Relaxed surfaces of ZnMg4Se5 (Cmc21)

Miller indices refer to the conventional cell with roughly a = 20.9 Å, b = 7.2 Å, c = 6.8 Å. A slab's termination, or an adsorbate's site, needn't be the most stable one. Unless it was free, the lattice is the bulk crystal's, which may come from another functional.

A (310) slab (24 Mg, 30 Se and 6 Zn atoms), relaxed in r2SCAN:
60
Lattice="6.7609 0 0 0 15.0681 0 0 0 28.9881" pbc="T T F"
Se 4.128 5.219 7.044
Se 0.911 2.743 7.719
Mg 6.508 4.941 7.708
Se 4.143 9.32 7.908
Zn 3.117 3.436 8.208
Mg 3.483 7.029 8.737
Mg 6.461 9.113 8.661
Se 0.867 6.892 8.917
Se 4.142 13.364 8.901
Mg 6.49 13.23 9.578
Mg 3.489 11.024 9.67
Se 0.874 11 9.857
Mg 0.075 2.326 10.078
Se 4.234 2.37 10.09
Mg 3.44 15.019 10.665
Se 0.86 0.005 10.86
Zn 0.062 6.378 11.223
Se 4.347 6.464 11.163
Se 0.868 4.124 11.793
Mg 3.459 4.126 11.812
Se 4.25 10.375 12.118
Mg 0.072 10.378 12.244
Se 0.986 8.04 12.789
Zn 3.471 8.123 12.757
Se 4.248 14.477 13.081
Mg 0.053 14.472 13.227
Mg 3.467 12.15 13.822
Se 0.88 12.13 13.939
Se 4.263 3.466 14.145
Mg 0.071 3.535 14.169
Mg 3.452 1.122 14.819
Se 0.883 1.191 14.843
Se 4.261 7.595 15.049
Mg 0.087 7.575 15.166
Mg 3.434 5.253 15.761
Se 0.868 5.248 15.907
Zn 0.091 11.602 16.231
Se 4.367 11.685 16.199
Mg 3.452 9.347 16.745
Se 0.87 9.349 16.87
Mg 0.079 0.531 17.176
Se 4.249 0.533 17.195
Se 0.966 13.261 17.826
Zn 3.442 13.347 17.765
Se 4.24 4.652 18.128
Mg 0.059 4.706 18.323
Se 0.854 2.287 18.898
Mg 3.456 2.331 18.91
Se 4.255 8.725 19.131
Mg 0.108 8.701 19.318
Mg 3.109 6.495 19.41
Se 0.761 6.361 20.087
Se 4.247 12.833 20.071
Mg 3.08 10.612 20.327
Mg 0.103 12.696 20.251
Zn 6.497 1.221 20.78
Se 0.763 10.405 21.08
Se 4.292 1.914 21.269
Mg 3.127 14.784 21.28
Se 0.748 14.506 21.944

A (110) slab (16 Mg, 20 Se and 4 Zn atoms), relaxed in r2SCAN with the first 16 atoms held:
40
Lattice="6.7609 0 0 0 11.0663 0 0 0 27.1606" pbc="T T F"
Se 0.813 2.293 11.307
Mg 3.395 2.325 11.286
Mg 0.006 4.705 11.729
Se 4.196 4.731 11.681
Mg 3.395 9.538 12.618
Se 0.813 9.577 12.615
Zn 0.013 0.795 13.098
Se 4.301 0.819 13.166
Se 0.815 5.538 14.016
Mg 3.387 5.488 13.994
Mg 0.006 7.941 14.436
Se 4.196 7.891 14.415
Se 0.92 1.544 15.264
Zn 3.394 1.567 15.332
Mg 0.014 3.89 15.813
Se 4.194 3.852 15.815
Se 0.71 3.039 7.026
Se 4.105 5.633 7.467
Mg 3.09 3.369 7.61
Mg 6.486 5.117 7.948
Se 0.852 10.171 8.304
Mg 0.083 1.45 8.914
Se 4.203 1.496 8.969
Zn 3.032 10.453 9.055
Mg 3.384 6.342 9.79
Se 0.795 6.334 9.907
Mg 0.038 8.795 10.26
Se 4.197 8.759 10.301
Se 0.822 8.684 16.748
Mg 3.412 8.633 16.767
Se 4.187 0.03 17.09
Mg 0.021 0.028 17.182
Se 0.831 4.639 18.154
Mg 3.47 4.788 18.181
Mg 6.48 6.918 18.163
Se 4.104 7.182 18.715
Mg 3.124 1.26 19.041
Zn 6.429 2.832 19.331
Se 0.729 0.735 19.522
Se 4.235 3.235 20.06

A (010) slab (24 Mg, 30 Se and 6 Zn atoms), relaxed in r2SCAN:
60
Lattice="6.7609 0 0 0 20.9179 0 0 0 22.947" pbc="T T F"
Se 0.895 0 7.03
Se 0.743 4.177 7.074
Se 0.768 8.452 7.092
Se 0.768 12.466 7.092
Se 0.743 16.741 7.074
Mg 3.091 4.133 7.752
Mg 3.106 8.423 7.842
Mg 3.106 12.495 7.842
Mg 3.091 16.785 7.752
Zn 3.044 0 7.891
Mg 0.12 2.052 8.317
Mg 0.106 6.306 8.306
Zn 0.181 10.459 8.319
Mg 0.106 14.612 8.306
Mg 0.12 18.866 8.317
Se 4.254 2 8.502
Se 4.254 6.26 8.477
Se 4.254 14.658 8.477
Se 4.254 18.917 8.502
Se 4.396 10.459 8.605
Se 1.019 10.459 10.711
Se 0.9 2.011 10.834
Se 0.904 6.277 10.806
Se 0.904 14.641 10.806
Se 0.9 18.907 10.834
Zn 3.491 10.459 10.93
Mg 3.485 2.041 10.993
Mg 3.48 6.299 10.954
Mg 3.48 14.619 10.954
Mg 3.485 18.876 10.993
Zn 0.111 0 12.017
Mg 0.099 4.16 11.993
Mg 0.104 8.418 11.954
Mg 0.104 12.5 11.954
Mg 0.099 16.758 11.993
Se 4.284 4.182 12.141
Se 4.28 8.448 12.113
Se 4.28 12.47 12.113
Se 4.284 16.736 12.141
Se 4.399 0 12.236
Se 1.016 0 14.342
Se 0.873 8.458 14.445
Se 0.873 12.459 14.445
Se 0.874 4.199 14.47
Se 0.874 16.719 14.47
Zn 3.561 0 14.628
Mg 3.486 4.153 14.641
Mg 3.5 8.407 14.63
Mg 3.5 12.511 14.63
Mg 3.486 16.765 14.641
Mg 6.487 2.036 15.105
Zn 6.424 10.459 15.056
Mg 6.487 18.882 15.105
Mg 6.472 6.326 15.195
Mg 6.472 14.592 15.195
Se 4.148 2.007 15.855
Se 4.123 6.282 15.872
Se 4.275 10.459 15.917
Se 4.123 14.636 15.872
Se 4.148 18.911 15.855

A (110) slab (32 Mg, 40 Se and 8 Zn atoms), relaxed in r2SCAN:
80
Lattice="6.7609 0 0 0 22.1326 0 0 0 28.4303" pbc="T T F"
Se 0.765 3.024 7
Se 4.159 5.63 7.456
Mg 3.13 3.372 7.636
Mg 6.532 5.087 7.938
Se 0.901 21.23 8.296
Se 0.928 10.196 8.353
Mg 0.121 1.433 8.878
Se 4.161 12.685 8.884
Se 4.249 1.518 9.017
Zn 3.131 10.569 9.114
Zn 3.053 21.559 9.086
Mg 6.558 12.173 9.368
Se 0.763 17.339 9.683
Mg 3.446 6.383 9.765
Se 0.858 6.295 9.894
Mg 0.091 8.729 10.249
Mg 0.129 19.747 10.207
Se 4.247 8.782 10.334
Mg 3.119 17.6 10.308
Se 4.261 19.869 10.323
Mg 3.439 13.415 11.212
Se 0.878 2.286 11.258
Mg 3.466 2.366 11.349
Se 0.847 13.395 11.335
Mg 0.065 15.864 11.606
Mg 0.071 4.692 11.746
Se 4.255 4.78 11.664
Se 4.24 15.819 11.69
Se 0.865 9.589 12.588
Se 0.883 20.613 12.577
Mg 3.453 9.525 12.681
Mg 3.465 20.633 12.679
Zn 0.111 0.776 13.049
Zn 0.063 11.876 13.129
Se 4.342 11.906 13.132
Se 4.391 0.839 13.198
Se 0.874 16.603 13.949
Mg 3.467 5.497 14.003
Se 0.888 5.553 14.011
Mg 3.442 16.529 14.028
Mg 0.062 7.966 14.402
Se 4.268 18.942 14.419
Mg 0.086 18.998 14.427
Se 4.254 7.892 14.481
Se 1.011 1.524 15.232
Se 0.962 12.589 15.298
Zn 3.444 12.619 15.301
Zn 3.492 1.587 15.382
Mg 0.073 14.97 15.749
Mg 0.084 3.862 15.752
Se 4.246 14.907 15.843
Se 4.263 3.883 15.853
Se 0.86 8.677 16.741
Mg 3.452 19.804 16.684
Mg 3.446 8.632 16.825
Se 0.875 19.716 16.766
Se 4.227 11.1 17.095
Mg 0.085 22.129 17.081
Se 4.258 0.077 17.173
Mg 0.059 11.08 17.218
Se 0.881 4.626 18.107
Mg 6.5 6.895 18.122
Se 0.866 15.713 18.097
Mg 3.509 4.748 18.224
Mg 3.471 15.767 18.181
Se 4.239 18.2 18.536
Se 4.144 7.157 18.747
Mg 0.066 18.112 18.665
Mg 3.178 12.322 19.062
Zn 6.433 2.936 19.344
Zn 6.511 13.926 19.317
Se 0.868 0.845 19.413
Se 0.781 11.811 19.546
Mg 3.501 0.93 19.552
Se 4.282 3.266 20.135
Se 4.308 14.299 20.077
Mg 3.152 19.408 20.493
Mg 6.51 21.123 20.794
Se 0.778 18.866 20.974
Se 4.146 21.471 21.43
